Relaxed structures from a DFT study of Al(CH3)Cl adsorbed on Mo(321)

They can include metastable forms and reference structures, such as a clean host or a free molecule. Learned potentials proposed many of the starting structures, and made any amorphous part.

A slab (AlCClH3Mo66), relaxed in rev-vdW-DF2 with the first 30 atoms held:
72
Lattice="9.9571 0 0 -1.9914 11.1768 0 0 0 25" pbc="T T F"
Mo 0 0 6
Mo 7.966 1.863 6
Mo 5.974 3.726 6
Mo 3.983 5.588 6
Mo 1.991 7.451 6
Mo 0 9.314 6
Mo 2.987 0.532 6.841
Mo 0.996 2.395 6.841
Mo 8.961 4.258 6.841
Mo 6.97 6.121 6.841
Mo 4.978 7.983 6.841
Mo 2.987 9.846 6.841
Mo 5.974 1.065 7.683
Mo 3.983 2.927 7.683
Mo 1.991 4.79 7.683
Mo 0 6.653 7.683
Mo 7.966 8.516 7.683
Mo 5.974 10.379 7.683
Mo 8.961 1.597 8.525
Mo 6.97 3.46 8.525
Mo 4.978 5.322 8.525
Mo 2.987 7.185 8.525
Mo 0.996 9.048 8.525
Mo -0.996 10.911 8.525
Mo 3.983 0.266 9.366
Mo 1.991 2.129 9.366
Mo 0 3.992 9.366
Mo 7.966 5.854 9.366
Mo 5.974 7.717 9.366
Mo 3.983 9.58 9.366
Mo 6.988 0.797 10.21
Mo 4.997 2.659 10.217
Mo 3.003 4.52 10.233
Mo 1.016 6.372 10.225
Mo -0.975 8.233 10.208
Mo 6.993 10.102 10.215
Mo 0.046 1.314 11.058
Mo 8 3.174 11.072
Mo 6.005 5.026 11.059
Mo 4.024 6.892 11.075
Mo 2.032 8.752 11.06
Mo 0.043 10.621 11.066
Mo 3.027 1.836 11.916
Mo 1.041 3.71 11.912
Mo -0.966 5.563 11.926
Mo 6.991 7.426 11.908
Mo 5.033 9.31 11.879
Mo 3.026 11.159 11.904
Mo 7.999 9.85 12.75
Mo 7.987 0.521 12.768
Mo 6.003 2.397 12.772
Mo 4.008 4.244 12.785
Mo -0.015 7.971 12.751
Mo 2.031 6.11 12.855
Mo 0.982 1.072 13.484
Mo 8.947 2.87 13.462
Mo 6.941 4.794 13.528
Mo 4.966 6.678 13.484
Mo 3.002 8.548 13.481
Mo 0.975 10.365 13.516
Mo 3.979 1.568 14.218
Mo 1.951 3.441 14.245
Mo 5.964 9.043 14.211
Mo 3.943 10.889 14.227
Mo -0.028 5.208 14.261
Mo 7.932 7.282 14.261
Al 1.061 7.716 15.159
Cl 7.938 5.368 15.897
C 0.989 7.65 17.137
H 1.029 6.614 17.505
H 0.058 8.108 17.503
H 1.84 8.201 17.566

A slab (AlCClH3Mo66), relaxed in rev-vdW-DF2 with the first 30 atoms held:
72
Lattice="9.9571 0 0 -1.9914 11.1768 0 0 0 25" pbc="T T F"
Mo 0 0 6
Mo 7.966 1.863 6
Mo 5.974 3.726 6
Mo 3.983 5.588 6
Mo 1.991 7.451 6
Mo 0 9.314 6
Mo 2.987 0.532 6.841
Mo 0.996 2.395 6.841
Mo 8.961 4.258 6.841
Mo 6.97 6.121 6.841
Mo 4.978 7.983 6.841
Mo 2.987 9.846 6.841
Mo 5.974 1.065 7.683
Mo 3.983 2.927 7.683
Mo 1.991 4.79 7.683
Mo 0 6.653 7.683
Mo 7.966 8.516 7.683
Mo 5.974 10.379 7.683
Mo 8.961 1.597 8.525
Mo 6.97 3.46 8.525
Mo 4.978 5.322 8.525
Mo 2.987 7.185 8.525
Mo 0.996 9.048 8.525
Mo -0.996 10.911 8.525
Mo 3.983 0.266 9.366
Mo 1.991 2.129 9.366
Mo 0 3.992 9.366
Mo 7.966 5.854 9.366
Mo 5.974 7.717 9.366
Mo 3.983 9.58 9.366
Mo 6.987 0.79 10.199
Mo 4.993 2.653 10.224
Mo 3.002 4.526 10.214
Mo 1.015 6.391 10.213
Mo -0.977 8.247 10.226
Mo 6.989 10.1 10.217
Mo 0.04 1.307 11.062
Mo 8.002 3.171 11.061
Mo 6.017 5.034 11.065
Mo 4.024 6.896 11.068
Mo 2.031 8.762 11.071
Mo 0.045 10.623 11.073
Mo 3.029 1.875 11.907
Mo 1.001 3.73 11.865
Mo -0.957 5.558 11.908
Mo 7.003 7.431 11.914
Mo 5.016 9.284 11.898
Mo 3.008 11.167 11.896
Mo 7.94 0.527 12.706
Mo 5.972 2.397 12.771
Mo 3.979 4.252 12.763
Mo 2.018 6.096 12.768
Mo 0.02 7.957 12.78
Mo 7.992 9.819 12.811
Mo 1.01 1.104 13.472
Mo 8.957 2.922 13.529
Mo 6.943 4.801 13.476
Mo 4.955 6.676 13.484
Mo 2.978 8.546 13.481
Mo 0.974 10.403 13.493
Mo 0.015 5.257 14.235
Mo 7.93 7.146 14.241
Mo 3.951 10.922 14.204
Mo 4.006 1.554 14.282
Mo 1.963 3.5 14.312
Mo 6.04 8.987 14.322
Al 9.074 0.185 15.052
Cl 3.198 2.717 16.299
H 5.824 9.216 16.5
C 6.449 10.149 16.578
H 7.332 9.854 17.166
H 5.818 10.811 17.195

A slab (AlCClH3Mo66), relaxed in rev-vdW-DF2 with the first 30 atoms held:
72
Lattice="9.9571 0 0 -1.9914 11.1768 0 0 0 25" pbc="T T F"
Mo 0 0 6
Mo 7.966 1.863 6
Mo 5.974 3.726 6
Mo 3.983 5.588 6
Mo 1.991 7.451 6
Mo 0 9.314 6
Mo 2.987 0.532 6.841
Mo 0.996 2.395 6.841
Mo 8.961 4.258 6.841
Mo 6.97 6.121 6.841
Mo 4.978 7.983 6.841
Mo 2.987 9.846 6.841
Mo 5.974 1.065 7.683
Mo 3.983 2.927 7.683
Mo 1.991 4.79 7.683
Mo 0 6.653 7.683
Mo 7.966 8.516 7.683
Mo 5.974 10.379 7.683
Mo 8.961 1.597 8.525
Mo 6.97 3.46 8.525
Mo 4.978 5.322 8.525
Mo 2.987 7.185 8.525
Mo 0.996 9.048 8.525
Mo -0.996 10.911 8.525
Mo 3.983 0.266 9.366
Mo 1.991 2.129 9.366
Mo 0 3.992 9.366
Mo 7.966 5.854 9.366
Mo 5.974 7.717 9.366
Mo 3.983 9.58 9.366
Mo 6.982 0.794 10.218
Mo 4.991 2.657 10.22
Mo 3.001 4.531 10.225
Mo 1.019 6.379 10.22
Mo -0.978 8.245 10.204
Mo 6.993 10.105 10.221
Mo 0.035 1.31 11.062
Mo 8 3.167 11.066
Mo 6.01 5.03 11.069
Mo 4.021 6.891 11.072
Mo 2.038 8.758 11.061
Mo 0.042 10.629 11.07
Mo 2.991 1.862 11.87
Mo 1.032 3.71 11.906
Mo -0.961 5.564 11.902
Mo 7 7.436 11.906
Mo 5.028 9.308 11.886
Mo 3.011 11.175 11.927
Mo -0.002 7.987 12.734
Mo 7.973 0.519 12.782
Mo 5.957 2.381 12.772
Mo 3.998 4.225 12.782
Mo 2.014 6.106 12.847
Mo 7.976 9.846 12.763
Mo 0.987 1.092 13.466
Mo 8.903 2.929 13.473
Mo 6.933 4.809 13.478
Mo 4.969 6.666 13.492
Mo 3.011 8.553 13.479
Mo 0.974 10.402 13.485
Mo 1.982 3.412 14.247
Mo -0.054 5.265 14.226
Mo 7.993 7.18 14.238
Mo 5.965 9.026 14.225
Mo 3.949 1.62 14.312
Mo 3.994 10.846 14.285
Al 1.015 7.719 15.17
Cl 5.088 0.76 16.308
C 1.131 7.941 17.133
H 2.143 8.261 17.421
H 0.418 8.715 17.459
H 0.893 7.009 17.665

A slab (AlCClH3Mo66), relaxed in rev-vdW-DF2 with the first 30 atoms held:
72
Lattice="9.9571 0 0 -1.9914 11.1768 0 0 0 25" pbc="T T F"
Mo 0 0 6
Mo 7.966 1.863 6
Mo 5.974 3.726 6
Mo 3.983 5.588 6
Mo 1.991 7.451 6
Mo 0 9.314 6
Mo 2.987 0.532 6.841
Mo 0.996 2.395 6.841
Mo 8.961 4.258 6.841
Mo 6.97 6.121 6.841
Mo 4.978 7.983 6.841
Mo 2.987 9.846 6.841
Mo 5.974 1.065 7.683
Mo 3.983 2.927 7.683
Mo 1.991 4.79 7.683
Mo 0 6.653 7.683
Mo 7.966 8.516 7.683
Mo 5.974 10.379 7.683
Mo 8.961 1.597 8.525
Mo 6.97 3.46 8.525
Mo 4.978 5.322 8.525
Mo 2.987 7.185 8.525
Mo 0.996 9.048 8.525
Mo -0.996 10.911 8.525
Mo 3.983 0.266 9.366
Mo 1.991 2.129 9.366
Mo 0 3.992 9.366
Mo 7.966 5.854 9.366
Mo 5.974 7.717 9.366
Mo 3.983 9.58 9.366
Mo 6.993 0.795 10.216
Mo 4.998 2.66 10.211
Mo 3.002 4.521 10.217
Mo 1.011 6.386 10.231
Mo -0.977 8.237 10.229
Mo 6.988 10.1 10.207
Mo 0.042 1.306 11.071
Mo 8.01 3.175 11.066
Mo 6.013 5.032 11.061
Mo 4.018 6.895 11.068
Mo 2.029 8.751 11.066
Mo 0.042 10.616 11.058
Mo 3.024 1.849 11.904
Mo 1.027 3.698 11.917
Mo -0.957 5.576 11.92
Mo 7 7.439 11.921
Mo 4.992 9.315 11.883
Mo 3.045 11.172 11.879
Mo 7.98 0.521 12.762
Mo 5.988 2.384 12.771
Mo 3.994 4.244 12.766
Mo 2.003 6.098 12.79
Mo 7.951 9.838 12.758
Mo 0.034 7.962 12.86
Mo 4.938 6.674 13.448
Mo 0.969 1.056 13.516
Mo 8.927 2.946 13.483
Mo 6.919 4.796 13.464
Mo 2.989 8.533 13.481
Mo 1.037 10.412 13.452
Mo 3.951 1.575 14.226
Mo 1.973 3.419 14.22
Mo -0.049 5.301 14.244
Mo 3.998 10.882 14.215
Mo 7.865 7.145 14.305
Mo 5.993 9.057 14.314
Al -0.855 9.605 15.119
C 6.654 7.797 16.178
H 5.591 8.138 16.318
H 6.589 6.721 16.436
H 7.25 8.314 16.944
Cl -0.668 9.913 17.233

A slab (AlCClH3Mo66), relaxed in rev-vdW-DF2 with the first 30 atoms held:
72
Lattice="9.9571 0 0 -1.9914 11.1768 0 0 0 25" pbc="T T F"
Mo 0 0 6
Mo 7.966 1.863 6
Mo 5.974 3.726 6
Mo 3.983 5.588 6
Mo 1.991 7.451 6
Mo 0 9.314 6
Mo 2.987 0.532 6.841
Mo 0.996 2.395 6.841
Mo 8.961 4.258 6.841
Mo 6.97 6.121 6.841
Mo 4.978 7.983 6.841
Mo 2.987 9.846 6.841
Mo 5.974 1.065 7.683
Mo 3.983 2.927 7.683
Mo 1.991 4.79 7.683
Mo 0 6.653 7.683
Mo 7.966 8.516 7.683
Mo 5.974 10.379 7.683
Mo 8.961 1.597 8.525
Mo 6.97 3.46 8.525
Mo 4.978 5.322 8.525
Mo 2.987 7.185 8.525
Mo 0.996 9.048 8.525
Mo -0.996 10.911 8.525
Mo 3.983 0.266 9.366
Mo 1.991 2.129 9.366
Mo 0 3.992 9.366
Mo 7.966 5.854 9.366
Mo 5.974 7.717 9.366
Mo 3.983 9.58 9.366
Mo 6.991 0.787 10.202
Mo 5 2.655 10.216
Mo 3.008 4.517 10.219
Mo 1.016 6.38 10.215
Mo -0.978 8.246 10.222
Mo 6.991 10.097 10.222
Mo 0.048 1.292 11.066
Mo 8.012 3.17 11.074
Mo 6.015 5.035 11.067
Mo 4.022 6.898 11.069
Mo 2.034 8.755 11.068
Mo 0.041 10.62 11.071
Mo 3.027 1.851 11.909
Mo 1.028 3.7 11.912
Mo -0.958 5.57 11.898
Mo 7.006 7.428 11.913
Mo 5.021 9.285 11.897
Mo 3.019 11.159 11.896
Mo 7.97 0.526 12.741
Mo 5.976 2.391 12.761
Mo 3.986 4.255 12.781
Mo 2.021 6.101 12.77
Mo 0.036 7.964 12.78
Mo 8.003 9.811 12.822
Mo 1.04 1.044 13.523
Mo 8.908 2.958 13.473
Mo 6.923 4.81 13.485
Mo 4.952 6.686 13.497
Mo 2.982 8.531 13.485
Mo 1.005 10.373 13.478
Mo 4.012 1.588 14.221
Mo 1.951 3.464 14.239
Mo -0.044 5.306 14.219
Mo 7.948 7.126 14.244
Mo 3.957 10.923 14.203
Mo 6.022 8.971 14.316
Al 8.962 0.134 15.108
Cl 0.687 1.388 16.142
H 5.796 9.088 16.546
C 6.441 10.001 16.601
H 7.362 9.7 17.123
H 5.864 10.67 17.265
